Relaxed structures from a DFT study of Nb on Zr's site in ZrO2 (P21/c)

They can include metastable forms and reference structures, such as a clean host or a free molecule. Learned potentials proposed many of the starting structures, and made any amorphous part.

A periodic cell (NbO96Zr47, charge +1), relaxed in r2SCAN:
144
Lattice="-4.2817 -10.4501 -5.2588 4.2817 -10.4501 5.2588 -11.1779 5.2251 5.2588" pbc="T T T"
Zr -3.391 -10.22 -3.747
O -5.004 -9.026 -2.817
O -4.489 -11.772 -2.514
O -4.513 -6.585 -2.538
O -2.635 -14.813 -1.806
O -7.786 -9.572 -1.817
O -2.675 -9.584 -1.822
O -2.643 -4.361 -1.808
Zr -6.069 -10.676 -1.522
Zr -6.042 -5.438 -1.505
Zr -3.821 -13.278 -1.104
Zr -8.973 -8.053 -1.098
Zr -3.815 -8.05 -1.1
O -2.056 -17.442 -0.755
O -7.243 -12.18 -0.813
O -2.093 -12.193 -0.816
O -12.397 -6.961 -0.814
O -7.239 -6.955 -0.821
O -2.095 -6.963 -0.815
O -0.276 -19.598 -0.106
O -5.395 -14.41 -0.11
O -0.226 -14.425 -0.114
O -10.548 -9.18 -0.112
O -5.388 -9.185 -0.138
O -0.249 -9.183 -0.121
O -10.545 -3.955 -0.123
O -5.393 -3.963 -0.113
O -0.244 -3.95 -0.117
O -4.913 -11.727 0.12
O -10.069 -6.494 0.118
O -4.908 -6.49 0.112
O -3.053 -13.97 0.804
O -8.214 -8.716 0.811
O -3.068 -8.712 0.814
O -13.373 -3.495 0.806
O -8.21 -3.502 0.799
O -3.068 -3.478 0.822
Nb -1.358 -18.041 1.116
Zr -6.496 -12.837 1.109
Zr -1.338 -12.846 1.105
Zr -11.65 -7.615 1.105
Zr -6.49 -7.617 1.102
Zr -1.338 -7.62 1.104
Zr -11.643 -2.391 1.101
Zr -6.493 -2.39 1.106
Zr -1.336 -2.39 1.099
Zr -4.278 -15.447 1.513
Zr 0.909 -15.447 1.537
Zr -9.408 -10.225 1.531
Zr -4.249 -10.234 1.525
Zr 0.897 -10.234 1.523
Zr -9.408 -5.005 1.526
Zr -4.248 -5.002 1.534
Zr 0.898 -5.004 1.526
Zr -4.25 0.212 1.543
O -2.489 -16.63 1.772
O -7.682 -11.327 1.82
O -2.524 -11.336 1.818
O -12.843 -6.094 1.81
O -7.679 -6.107 1.817
O -2.515 -6.094 1.815
O -7.68 -0.883 1.822
O -2.524 -0.863 1.808
O -5.82 -14.335 2.507
O -0.682 -14.341 2.514
O -10.99 -9.108 2.518
O -5.821 -9.107 2.506
O -0.678 -9.107 2.515
O -10.99 -3.882 2.511
O -5.826 -3.872 2.518
O -0.67 -3.873 2.516
O -5.827 1.349 2.514
O -5.341 -17.015 2.744
O -5.352 -11.798 2.748
O -0.197 -11.798 2.749
O -10.515 -6.567 2.748
O -5.346 -6.567 2.744
O -10.506 -1.344 2.744
O -5.339 -1.328 2.747
O -10.51 -11.787 2.774
O -0.188 -6.575 2.754
O -8.655 -14.795 3.443
O -3.485 -14.818 3.411
O -8.651 -9.564 3.442
O -3.49 -9.576 3.444
O -8.652 -4.342 3.437
O -8.655 0.88 3.441
O 1.645 -9.571 3.454
O -3.5 -4.349 3.45
Zr -6.928 -15.898 3.736
Zr -12.083 -10.659 3.735
Zr -6.926 -10.669 3.734
Zr -1.767 -10.671 3.734
Zr -12.092 -5.444 3.727
Zr -6.926 -5.445 3.732
Zr -1.774 -5.446 3.733
Zr -12.076 -0.22 3.735
Zr -6.93 -0.217 3.739
Zr 0.468 -8.052 4.148
Zr -9.843 -13.292 4.157
Zr -4.679 -13.289 4.152
Zr 0.465 -13.279 4.161
Zr -9.84 -8.053 4.157
Zr -4.684 -8.059 4.153
Zr -9.844 -2.834 4.155
Zr -4.695 -2.833 4.161
Zr -9.843 2.393 4.152
O -2.955 -12.192 4.441
O 2.193 -12.189 4.442
O -2.944 -6.97 4.444
O -8.135 -12.168 4.456
O -8.116 -6.954 4.45
O -8.12 -1.729 4.456
O -6.259 -9.181 5.141
O -6.268 -3.957 5.146
O -1.047 -9.178 5.159
O -11.007 -11.763 5.44
O -5.785 -11.724 5.372
O -0.635 -11.719 5.382
O -10.948 -6.496 5.376
O -5.779 -6.495 5.373
O -0.614 -6.497 5.38
O -10.945 -1.266 5.376
O -5.79 -1.27 5.386
O -10.942 3.973 5.368
O -9.09 -8.71 6.079
O -3.924 -8.722 6.068
O 1.315 -8.678 6.108
O -9.095 -3.492 6.073
O -3.937 -3.488 6.072
O -9.093 1.734 6.076
Zr -7.358 -7.614 6.363
Zr -2.209 -7.616 6.367
Zr -7.368 -2.394 6.368
Zr -5.124 -10.232 6.784
Zr -5.125 -5.006 6.783
O -8.559 -11.334 7.081
O -8.552 -6.097 7.079
O -3.391 -6.099 7.074
O -8.564 -0.893 7.101
O -6.703 -9.109 7.771
O -6.701 -3.882 7.776
O -6.222 -6.569 8.002
Zr -7.803 -5.44 8.99

A periodic cell (NbO96Zr47, net moment 1 μB), relaxed in r2SCAN:
144
Lattice="-4.2817 -10.4501 -5.2588 4.2817 -10.4501 5.2588 -11.1779 5.2251 5.2588" pbc="T T T"
Nb -3.383 -10.206 -3.712
O -4.955 -9.114 -2.74
O -4.461 -11.779 -2.509
O -4.482 -6.571 -2.512
O -2.673 -9.605 -1.851
O -2.628 -14.798 -1.814
O -7.782 -9.57 -1.811
O -2.627 -4.351 -1.811
Zr -6.048 -10.669 -1.528
Zr -6.055 -5.441 -1.525
Zr -3.816 -13.28 -1.103
Zr -8.972 -8.057 -1.1
Zr -3.825 -8.051 -1.104
O -2.082 -17.418 -0.813
O -7.242 -12.186 -0.811
O -2.09 -12.182 -0.807
O -12.386 -6.969 -0.82
O -7.24 -6.959 -0.812
O -2.082 -6.978 -0.827
O -0.227 -19.638 -0.093
O -5.393 -14.407 -0.117
O -0.242 -14.407 -0.115
O -10.546 -9.183 -0.116
O -5.396 -9.177 -0.113
O -0.249 -9.188 -0.125
O -10.549 -3.956 -0.117
O -5.384 -3.953 -0.115
O -0.239 -3.95 -0.116
O -4.915 -11.718 0.119
O -10.066 -6.491 0.119
O -4.909 -6.491 0.116
O -3.064 -13.938 0.816
O -8.219 -8.711 0.82
O -3.058 -8.725 0.8
O -13.397 -3.517 0.817
O -8.219 -3.489 0.815
O -3.051 -3.478 0.82
Zr -1.334 -18.072 1.106
Zr -6.492 -12.841 1.104
Zr -1.336 -12.842 1.108
Zr -11.658 -7.61 1.101
Zr -6.49 -7.616 1.104
Zr -1.335 -7.622 1.101
Zr -11.651 -2.397 1.105
Zr -6.489 -2.391 1.105
Zr -1.31 -2.361 1.11
Zr -4.251 -15.455 1.526
Zr 0.898 -15.455 1.526
Zr -9.409 -10.227 1.527
Zr -4.253 -10.23 1.527
Zr 0.903 -10.234 1.528
Zr -9.408 -5.004 1.524
Zr -4.243 -4.995 1.525
Zr 0.899 -5.004 1.527
Zr -4.252 0.222 1.532
O -2.521 -16.549 1.815
O -7.681 -11.327 1.82
O -2.523 -11.327 1.819
O -12.88 -6.123 1.812
O -7.681 -6.1 1.816
O -2.52 -6.101 1.809
O -7.679 -0.877 1.814
O -2.529 -0.876 1.826
O -5.827 -14.33 2.513
O -0.672 -14.33 2.517
O -10.982 -9.103 2.514
O -5.829 -9.107 2.515
O -0.671 -9.107 2.511
O -10.995 -3.885 2.51
O -5.828 -3.88 2.513
O -0.67 -3.869 2.514
O -5.83 1.345 2.514
O -5.349 -17.019 2.746
O -10.505 -11.795 2.746
O -5.351 -11.793 2.749
O -10.524 -6.565 2.745
O -5.35 -6.568 2.744
O -0.196 -6.569 2.747
O -10.507 -1.349 2.744
O -5.352 -1.343 2.749
O -0.191 -11.794 2.751
O -8.652 -14.8 3.439
O -3.5 -14.798 3.446
O -8.658 -9.578 3.45
O -3.497 -9.57 3.44
O 1.659 -9.575 3.448
O -8.66 -4.35 3.443
O -3.5 -4.35 3.444
O -8.655 0.874 3.439
Zr -6.925 -15.896 3.731
Zr -12.079 -10.671 3.733
Zr -6.93 -10.673 3.735
Zr -1.771 -10.671 3.735
Zr -12.087 -5.452 3.723
Zr -6.926 -5.445 3.731
Zr -1.77 -5.444 3.732
Zr -12.077 -0.219 3.734
Zr -6.928 -0.219 3.734
Zr -9.846 -13.287 4.152
Zr -4.69 -13.282 4.157
Zr 0.477 -13.28 4.166
Zr -9.846 -8.058 4.156
Zr -4.689 -8.057 4.155
Zr 0.468 -8.059 4.156
Zr -9.846 -2.836 4.154
Zr -4.688 -2.831 4.157
Zr -9.84 2.394 4.157
O -2.96 -12.185 4.447
O -8.117 -6.961 4.444
O -2.958 -6.961 4.442
O -8.118 -1.738 4.445
O -8.118 -12.198 4.451
O 2.214 -12.179 4.454
O -6.265 -9.184 5.141
O -1.11 -9.181 5.142
O -6.267 -3.958 5.144
O -10.938 -11.719 5.377
O -5.792 -11.723 5.378
O -0.63 -11.717 5.379
O -10.938 -6.496 5.376
O -5.787 -6.495 5.374
O -0.63 -6.493 5.375
O -10.942 -1.268 5.375
O -5.789 -1.269 5.378
O -10.883 3.972 5.386
O -9.092 -8.714 6.074
O -3.936 -8.714 6.071
O 1.218 -8.712 6.076
O -9.096 -3.489 6.073
O -3.938 -3.488 6.073
O -9.083 1.717 6.063
Zr -7.363 -7.617 6.363
Zr -2.207 -7.618 6.361
Zr -7.365 -2.392 6.362
Zr -5.124 -10.23 6.784
Zr -5.123 -5.006 6.784
O -8.556 -11.334 7.075
O -8.547 -6.102 7.079
O -3.395 -6.101 7.07
O -8.552 -0.88 7.077
O -6.703 -9.109 7.77
O -6.704 -3.881 7.778
O -6.221 -6.57 8.004
Zr -7.785 -5.441 9.001

A periodic cell (NbO96Zr47, charge -1, net moment 2 μB), relaxed in r2SCAN:
144
Lattice="-4.2817 -10.4501 -5.2588 4.2817 -10.4501 5.2588 -11.1779 5.2251 5.2588" pbc="T T T"
Nb -3.431 -10.224 -3.703
O -5.042 -9.095 -2.69
O -4.485 -11.817 -2.508
O -4.465 -6.561 -2.514
O -2.627 -14.801 -1.815
O -7.806 -9.591 -1.793
O -2.644 -9.56 -1.833
O -2.63 -4.342 -1.813
Zr -6.046 -10.667 -1.53
Zr -6.053 -5.448 -1.529
Zr -3.82 -13.286 -1.109
Zr -8.975 -8.062 -1.097
Zr -3.825 -8.062 -1.112
O -2.091 -17.41 -0.81
O -7.244 -12.195 -0.81
O -2.098 -12.18 -0.81
O -12.381 -6.979 -0.83
O -7.24 -6.968 -0.815
O -2.087 -6.959 -0.817
O -0.28 -19.619 -0.106
O -5.394 -14.407 -0.119
O -0.243 -14.405 -0.117
O -10.544 -9.191 -0.115
O -5.399 -9.183 -0.092
O -0.243 -9.182 -0.122
O -10.538 -3.959 -0.123
O -5.392 -3.954 -0.117
O -0.244 -3.966 -0.117
O -4.914 -11.718 0.119
O -10.063 -6.492 0.118
O -4.914 -6.489 0.116
O -3.065 -13.938 0.817
O -8.225 -8.703 0.829
O -3.062 -8.718 0.809
O -13.364 -3.457 0.803
O -8.219 -3.485 0.816
O -3.058 -3.484 0.817
Zr -1.314 -18.088 1.115
Zr -6.492 -12.84 1.102
Zr -1.338 -12.839 1.102
Zr -11.661 -7.601 1.107
Zr -6.489 -7.617 1.104
Zr -1.336 -7.621 1.099
Zr -11.671 -2.404 1.094
Zr -6.491 -2.391 1.104
Zr -1.313 -2.361 1.101
Zr -4.245 -15.458 1.527
Zr 0.901 -15.452 1.525
Zr -9.412 -10.229 1.532
Zr -4.256 -10.229 1.527
Zr 0.902 -10.232 1.527
Zr -9.41 -5.003 1.525
Zr -4.244 -4.998 1.522
Zr 0.9 -5.005 1.524
Zr -4.252 0.221 1.535
O -2.517 -16.55 1.817
O -7.673 -11.315 1.81
O -2.526 -11.325 1.816
O -12.841 -6.109 1.808
O -7.675 -6.093 1.811
O -2.524 -6.104 1.813
O -7.679 -0.875 1.81
O -2.543 -0.88 1.829
O -5.823 -14.331 2.51
O -0.677 -14.328 2.514
O -10.985 -9.101 2.516
O -5.829 -9.102 2.521
O -0.676 -9.109 2.51
O -10.98 -3.88 2.512
O -5.826 -3.881 2.511
O -0.675 -3.889 2.508
O -5.838 1.345 2.513
O -5.346 -17.022 2.746
O -5.349 -11.793 2.744
O -0.198 -11.794 2.747
O -10.502 -6.563 2.748
O -5.349 -6.57 2.743
O -0.197 -6.575 2.747
O -10.501 -11.799 2.751
O -10.503 -1.343 2.752
O -5.359 -1.347 2.75
O -8.639 -14.804 3.429
O -3.501 -14.803 3.449
O -3.502 -9.575 3.445
O 1.651 -9.575 3.447
O -3.503 -4.355 3.447
O -8.651 -4.347 3.443
O -8.659 0.863 3.444
O -8.658 -9.574 3.451
Zr -6.923 -15.9 3.732
Zr -12.075 -10.68 3.737
Zr -6.926 -10.669 3.735
Zr -1.771 -10.67 3.733
Zr -12.098 -5.442 3.708
Zr -6.924 -5.443 3.728
Zr -1.768 -5.446 3.73
Zr -12.079 -0.22 3.733
Zr -6.933 -0.219 3.737
Zr -9.831 -13.31 4.184
Zr -4.692 -13.28 4.156
Zr 0.469 -13.281 4.163
Zr -9.848 -8.053 4.154
Zr -4.689 -8.057 4.157
Zr 0.472 -8.061 4.161
Zr -9.845 -2.833 4.154
Zr -4.686 -2.83 4.157
Zr -9.851 2.402 4.156
O -8.107 -12.185 4.429
O -2.958 -12.189 4.441
O -8.113 -6.959 4.44
O -2.958 -6.966 4.439
O -8.111 -1.742 4.448
O 2.178 -12.167 4.454
O -6.269 -9.179 5.145
O -1.116 -9.181 5.14
O -6.265 -3.959 5.144
O -10.924 3.921 5.331
O -10.936 -11.714 5.379
O -5.78 -11.714 5.37
O -0.637 -11.715 5.38
O -10.943 -6.492 5.373
O -5.783 -6.493 5.367
O -0.633 -6.491 5.376
O -10.935 -1.275 5.379
O -5.785 -1.274 5.382
O -9.097 -8.699 6.075
O -3.941 -8.712 6.075
O 1.203 -8.707 6.085
O -9.09 -3.492 6.075
O -3.937 -3.486 6.075
O -9.091 1.725 6.068
Zr -7.362 -7.613 6.36
Zr -2.207 -7.62 6.361
Zr -7.357 -2.395 6.371
Zr -5.131 -10.234 6.788
Zr -5.122 -5.007 6.783
O -8.538 -11.297 7.066
O -8.548 -6.101 7.079
O -3.388 -6.099 7.063
O -8.548 -0.883 7.077
O -6.703 -9.098 7.772
O -6.696 -3.889 7.778
O -6.213 -6.566 7.986
Zr -7.782 -5.445 9.005
